Relaxed surfaces of Pt3Te8 (R-3)

Miller indices refer to the conventional cell with roughly a = 9.5 Å, c = 10.9 Å. A slab's termination, or an adsorbate's site, needn't be the most stable one. Unless it was free, the lattice is the bulk crystal's, which may come from another functional.

A (10-10) slab with H added as an adsorbate (HPt24Te64), relaxed in RPBE with the first 46 atoms held:
89
Lattice="9.6158 0 0 0 22.4109 0 0 0 25.3634" pbc="T T F"
Te 3.709 10.371 6.51
Te 5.23 15.195 6.511
Te 3.421 22.076 6.511
Te 5.821 8.424 6.571
Te 2.249 13.542 6.722
Te 6.343 18.751 6.731
Te 7.329 0.337 7.096
Te 2.515 2.354 7.052
Pt 4.723 12.668 7.203
Te 0.066 20.004 7.218
Te 9.565 8.871 7.278
Te 7.211 11.817 7.278
Te 0.247 17.102 7.332
Pt 5.043 1.629 7.37
Te 0.27 6.086 7.377
Te 3.218 7.038 7.371
Pt 2.798 16.051 7.367
Te 6.37 3.941 7.474
Pt 7.176 16.392 7.827
Te 3.794 18.357 8.118
Pt 2.383 9.327 8.634
Pt 2.363 20.662 8.613
Pt 7.229 9.422 8.665
Pt 7.315 20.516 8.65
Te 8.31 14.371 9.193
Te 8.38 3.181 9.329
Te 1.248 11.767 9.328
Te 1.188 0.625 9.356
Te 4.808 1.623 10.044
Pt 0 5.603 10.044
Te 7.239 6.951 10.029
Te 4.808 9.583 10.044
Te 4.808 12.828 10.044
Pt 0 16.808 10.044
Te 7.239 18.157 10.029
Te 4.808 20.788 10.044
Te 2.377 4.254 10.059
Te 2.377 15.459 10.059
Te 1.202 7.989 10.707
Te 8.387 10.687 10.722
Te 1.202 19.195 10.707
Te 8.387 21.892 10.722
Pt 2.404 1.868 11.432
Pt 7.212 1.868 11.432
Pt 2.404 13.073 11.432
Pt 7.212 13.073 11.432
Te 5.984 4.277 11.919
Te 3.576 6.883 11.994
Te 3.457 17.979 12.097
Te 6.04 15.454 12.277
Te 9.59 5.19 12.728
Te 9.589 13.571 12.696
Pt 4.713 20.425 12.686
Te 2.377 21.734 12.695
Te 0.01 2.267 12.765
Te 7.162 7.9 12.774
Pt 4.789 9.3 12.783
Te 2.456 10.662 12.796
Te 9.557 16.543 12.786
Te 7.198 19.331 12.822
Te 6.026 11.684 13.442
Te 3.572 3.115 13.52
Te 3.599 14.381 13.512
Te 6.2 0.764 13.753
Pt 7.125 5.426 14.071
Pt 2.358 5.603 14.076
Pt 2.299 16.744 14.215
Pt 7.232 16.91 14.273
H 1.804 7.034 14.511
Pt 7.317 21.098 14.984
Pt 9.602 13.071 15.345
Te 4.604 20.308 15.357
Pt 2.005 21.344 15.415
Te 7.175 3.085 15.523
Te 4.709 6.027 15.465
Te 4.789 8.773 15.49
Te 2.071 11.473 15.589
Te 4.677 17.428 15.635
Pt 0.092 2.374 15.665
Te 8 11.022 15.688
Te 1.409 18.812 15.899
Te 2.564 1.467 16.004
Te 0.519 9.006 15.977
Te 7.935 15.023 16.134
Te 8.021 18.76 16.121
Te 1.028 4.767 16.293
Te 8.304 6.427 16.309
Te 1.248 15.25 16.272
Te 9.256 22.253 16.34
